Relaxed structures: C2/c Nb2O5(100) on P-31m BaSb2O6(10-11)

3 cells of Nb2O5(100) on 2 of BaSb2O6(10-11), with [001] along [1-210]; the film is strained by +0.9% and −4.2% in the plane and +1.2% along its normal. The learned potential PET-MAD placed the film on the substrate, for up to three pairs of terminations. DFT then relaxed up to 6 Å on each side of the interface, with the rest of the substrate held and the rest of the film rigid, and the same atoms of each slab alone.

The interface (12 Ba, 36 Nb, 162 O and 24 Sb atoms), relaxed in r2SCAN+rVV10:
234
Lattice="5.3134 0 0 0 14.7421 0 0 0 53.76" pbc="T T F"
O 0.386 1.651 7.222
O 3.043 9.022 7.222
O 1.589 4.401 7.259
O 4.246 11.772 7.259
Sb 0.043 3.341 7.934
Sb 2.7 10.712 7.934
O 4.321 5.062 7.967
O 1.664 12.433 7.967
Ba 2.535 0.346 8.255
Ba 5.192 7.717 8.255
O 3.631 2.744 8.77
O 0.975 10.115 8.77
Sb 2.652 4.484 8.92
Sb 5.309 11.855 8.92
O 2.048 6.346 9.374
O 4.705 13.717 9.374
O 1.058 3.458 9.606
O 3.714 10.829 9.606
O 1.651 0.095 10.77
O 3.307 4.647 10.808
O 4.308 7.466 10.77
O 0.65 12.018 10.808
Sb 2.656 6.458 11.291
Sb 5.312 13.829 11.291
O 4.298 0.771 11.626
O 1.642 8.143 11.626
Ba 5.271 3.263 11.972
Ba 2.615 10.634 11.972
O 1.021 5.729 12.192
O 3.678 13.1 12.192
Sb 2.657 0.045 12.508
Sb 0 7.416 12.508
O 2.042 1.878 13.006
O 3.678 6.394 13.024
O 4.699 9.249 13.006
O 1.021 13.765 13.024
O 3.271 0.127 14.406
O 4.292 2.982 14.388
O 0.615 7.498 14.406
O 1.636 10.353 14.388
Sb 2.657 1.96 14.904
Sb 0 9.331 14.904
O 1.636 3.647 15.22
O 4.292 11.018 15.22
Ba 2.657 6.124 15.503
Ba 0 13.495 15.503
O 1.021 1.231 15.787
O 3.678 8.602 15.787
Sb 0 2.917 16.102
Sb 2.657 10.289 16.102
O 3.678 1.896 16.619
O 4.699 4.751 16.601
O 1.021 9.267 16.619
O 2.042 12.122 16.601
O 0.615 3 18
O 1.636 5.854 17.983
O 3.271 10.371 18
O 4.292 13.226 17.983
Sb 0 4.833 18.499
Sb 2.657 12.204 18.499
O 4.292 6.519 18.814
O 1.636 13.89 18.814
Ba 2.657 1.626 19.098
Ba 0 8.997 19.098
O 3.678 4.104 19.382
O 1.021 11.475 19.382
Sb 2.657 5.79 19.697
Sb 0 13.161 19.697
O 4.699 0.252 20.196
O 1.021 4.768 20.214
O 2.042 7.623 20.196
O 3.678 12.139 20.214
O 1.636 1.356 21.577
O 3.271 5.872 21.595
O 4.292 8.727 21.577
O 0.615 13.243 21.595
Sb 0 0.334 22.094
Sb 2.657 7.705 22.094
O 1.639 9.396 22.331
O 4.287 2.013 22.436
Ba 5.296 4.523 22.727
Ba 2.676 11.829 22.685
O 1.003 6.976 22.901
O 3.691 14.352 23.037
Sb 0.014 8.673 23.246
Sb 2.647 1.3 23.317
O 1.022 0.253 23.811
O 1.994 3.107 23.788
O 3.679 7.69 23.811
O 4.892 10.568 23.823
O 0.806 8.67 25.03
O 4.148 4.306 25.173
O 3.175 1.411 25.264
O 1.895 11.555 25.289
Sb 2.525 3.262 25.713
Sb 0.287 10.441 25.701
O 1.489 4.95 25.848
Ba 5.223 -0.001 26.245
Ba 2.569 7.303 26.331
O 3.955 9.686 26.404
O 4.698 12.096 26.44
O 0.84 2.613 26.6
Sb 5.191 4.373 26.874
Sb 2.953 11.309 26.974
O 4.838 6.301 27.221
O 1.519 9.957 27.228
O 3.49 3.411 27.454
O 2.369 13.099 27.556
O 0.588 4.647 28.716
O 0.553 0.131 28.777
O 3.341 0.736 28.783
O 3.213 10.813 28.898
O 3.112 5.552 28.998
O 3.687 8.119 29.09
Nb 4.724 6.622 29.226
O 1.15 7.556 29.204
O 0.267 9.976 29.284
Nb 2.235 14.03 29.285
Nb 1.949 9.258 29.47
Nb 2.263 4.042 29.694
O 1.14 2.421 29.85
Nb 4.877 1.449 29.851
O 1.106 12.424 29.911
O 3.779 13.116 30.018
O 3.803 3.025 30.062
Nb 4.834 11.57 30.053
O 4.653 6.123 31.179
O 2.066 9.556 31.305
O 1.931 14.591 31.284
O 1.952 4.771 31.397
O 4.668 0.767 31.559
O 4.689 10.647 31.66
O 2.678 12.389 32.743
O 0.049 13.006 32.734
O 2.702 2.536 32.775
O 0.05 3.193 32.754
O 2.715 7.469 32.785
O 0.062 8.116 32.799
Nb 4.218 6.486 32.993
Nb 1.535 14.038 32.995
Nb 1.538 9.081 33.147
Nb 4.183 1.598 33.223
Nb 1.536 4.154 33.162
Nb 4.144 11.482 33.282
O 3.359 4.952 33.924
O 0.673 5.722 33.933
O 3.318 0.028 33.972
O 0.695 0.818 33.982
O 3.315 9.87 33.989
O 0.707 10.623 33.998
O 4.3 2.514 35.084
O 1.646 3.272 35.085
O 4.3 7.428 35.084
O 1.646 8.186 35.085
O 4.3 12.342 35.084
O 1.646 13.1 35.085
Nb 0.802 1.709 35.911
Nb 3.45 4.053 35.919
Nb 0.802 6.623 35.911
Nb 3.45 8.967 35.919
Nb 0.802 11.537 35.911
Nb 3.45 13.882 35.919
O 4.918 0.134 36.289
O 2.268 0.743 36.3
O 4.918 5.048 36.289
O 2.268 5.657 36.3
O 4.918 9.962 36.289
O 2.268 10.571 36.3
O 0.375 2.384 37.651
O 3.019 3.397 37.653
O 0.375 7.298 37.651
O 3.019 8.311 37.653
O 0.375 12.212 37.651
O 3.019 13.225 37.653
O 1.113 0.126 39.001
O 3.775 0.74 39.013
O 1.113 5.04 39.001
O 3.775 5.654 39.013
O 1.113 9.954 39.001
O 3.775 10.568 39.013
Nb 5.244 1.729 39.383
Nb 2.578 4.075 39.388
Nb 5.244 6.643 39.383
Nb 2.578 8.989 39.388
Nb 5.244 11.557 39.383
Nb 2.578 13.903 39.388
O 1.737 2.515 40.216
O 4.399 3.275 40.215
O 1.737 7.429 40.216
O 4.399 8.189 40.215
O 1.737 12.343 40.216
O 4.399 13.103 40.215
O 2.711 0.057 41.324
O 0.057 0.815 41.325
O 2.711 4.971 41.324
O 0.057 5.729 41.325
O 2.711 9.885 41.324
O 0.057 10.643 41.325
Nb 1.873 1.616 42.146
Nb 4.532 4.17 42.14
Nb 1.873 6.53 42.146
Nb 4.532 9.084 42.14
Nb 1.873 11.444 42.146
Nb 4.532 13.998 42.14
O 3.357 2.562 42.531
O 0.7 3.223 42.537
O 3.357 7.476 42.531
O 0.7 8.137 42.537
O 3.357 12.39 42.531
O 0.7 13.052 42.537
O 1.408 0.99 43.89
O 4.061 4.797 43.883
O 1.408 5.904 43.89
O 4.061 9.711 43.883
O 1.408 10.818 43.89
O 4.061 14.625 43.883
Nb 1.297 1.541 45.69
Nb 3.948 4.239 45.682
Nb 1.297 6.455 45.69
Nb 3.948 9.153 45.682
Nb 1.297 11.369 45.69
Nb 3.948 14.067 45.682
O 5.015 2.686 45.765
O 2.352 3.125 45.761
O 5.015 7.6 45.765
O 2.352 8.039 45.761
O 5.015 12.514 45.765
O 2.352 12.953 45.761
O 0.099 0.251 46.497
O 2.764 0.65 46.499
O 0.099 5.165 46.497
O 2.764 5.564 46.499
O 0.099 10.079 46.497
O 2.764 10.478 46.499

The strained slab of C2/c Nb2O5(100) alone (36 Nb and 90 O atoms), relaxed in r2SCAN+rVV10:
126
Lattice="5.3134 0 0 0 14.7421 0 0 0 32" pbc="T T F"
O 3.374 10.252 7.041
O 0.656 0.616 7.105
O 0.765 5.147 7.257
O 3.307 0.323 7.384
O 3.422 5.607 7.403
O 3.514 2.986 7.544
O 0.725 10.273 7.451
O 1.119 7.652 7.695
O 0.318 12.898 7.709
Nb 4.715 1.584 8.026
Nb 4.615 11.368 8.023
Nb 2.086 4.202 8.096
Nb 4.822 6.516 8.13
Nb 2.162 9.147 8.053
Nb 1.924 14.042 8.055
O 2.973 12.53 8.242
O 3.801 8.064 8.397
O 0.866 2.812 8.494
O 4.53 1.002 9.842
O 1.844 14.644 9.841
O 2.148 4.831 9.899
O 4.82 5.881 9.914
O 1.987 9.695 9.865
O 4.649 10.862 9.852
O 0.069 3.232 11.233
O 2.727 7.478 11.233
O 2.716 12.415 11.234
O 2.713 2.582 11.259
O 0.061 8.146 11.252
O 0.053 13.058 11.261
Nb 4.209 1.621 11.602
Nb 1.559 4.191 11.602
Nb 4.213 6.525 11.617
Nb 1.554 9.095 11.614
Nb 4.206 11.453 11.609
Nb 1.55 14.012 11.617
O 3.351 0.061 12.429
O 0.698 0.835 12.428
O 0.717 5.745 12.45
O 3.361 9.893 12.432
O 0.705 10.663 12.432
O 3.369 4.979 12.45
O 4.319 2.526 13.547
O 1.665 3.284 13.548
O 4.319 7.44 13.547
O 1.665 8.198 13.548
O 4.319 12.354 13.547
O 1.665 13.113 13.548
Nb 0.82 1.721 14.374
Nb 3.469 4.066 14.382
Nb 0.82 6.635 14.374
Nb 3.469 8.98 14.382
Nb 0.82 11.549 14.374
Nb 3.469 13.894 14.382
O 4.937 0.146 14.752
O 2.287 0.755 14.762
O 4.937 5.06 14.752
O 2.287 5.669 14.762
O 4.937 9.974 14.752
O 2.287 10.583 14.762
O 0.394 2.396 16.114
O 3.038 3.409 16.116
O 0.394 7.31 16.114
O 3.038 8.323 16.116
O 0.394 12.224 16.114
O 3.038 13.237 16.116
O 1.132 0.138 17.464
O 3.794 0.752 17.476
O 1.132 5.052 17.464
O 3.794 5.666 17.476
O 1.132 9.966 17.464
O 3.794 10.58 17.476
Nb 5.263 1.741 17.846
Nb 5.263 6.655 17.846
Nb 5.263 11.569 17.846
Nb 2.597 4.087 17.851
Nb 2.597 9.001 17.851
Nb 2.597 13.915 17.851
O 1.756 2.527 18.679
O 4.418 3.287 18.678
O 1.756 7.441 18.679
O 4.418 8.201 18.678
O 1.756 12.355 18.679
O 4.418 13.115 18.678
O 2.729 0.069 19.787
O 0.075 0.827 19.788
O 2.729 4.983 19.787
O 0.075 5.741 19.788
O 2.729 9.897 19.787
O 0.075 10.655 19.788
Nb 1.891 1.628 20.609
Nb 4.551 4.182 20.603
Nb 1.891 6.542 20.609
Nb 4.551 9.096 20.603
Nb 1.891 11.456 20.609
Nb 4.551 14.01 20.603
O 3.375 2.574 20.994
O 0.719 3.236 21
O 3.375 7.488 20.994
O 0.719 8.15 21
O 3.375 12.402 20.994
O 0.719 13.064 21
O 4.08 4.809 22.346
O 4.08 9.723 22.346
O 4.08 14.637 22.346
O 1.427 1.002 22.353
O 1.427 5.916 22.353
O 1.427 10.83 22.353
Nb 3.967 4.252 24.145
Nb 3.967 9.166 24.145
Nb 3.967 14.08 24.145
Nb 1.316 1.553 24.153
O 5.034 2.699 24.228
O 2.371 3.138 24.224
Nb 1.316 6.467 24.153
O 5.034 7.613 24.228
O 2.371 8.052 24.224
Nb 1.316 11.381 24.153
O 5.034 12.527 24.228
O 2.371 12.966 24.224
O 0.118 0.263 24.96
O 2.783 0.662 24.962
O 0.118 5.177 24.96
O 2.783 5.576 24.962
O 0.118 10.091 24.96
O 2.783 10.49 24.962
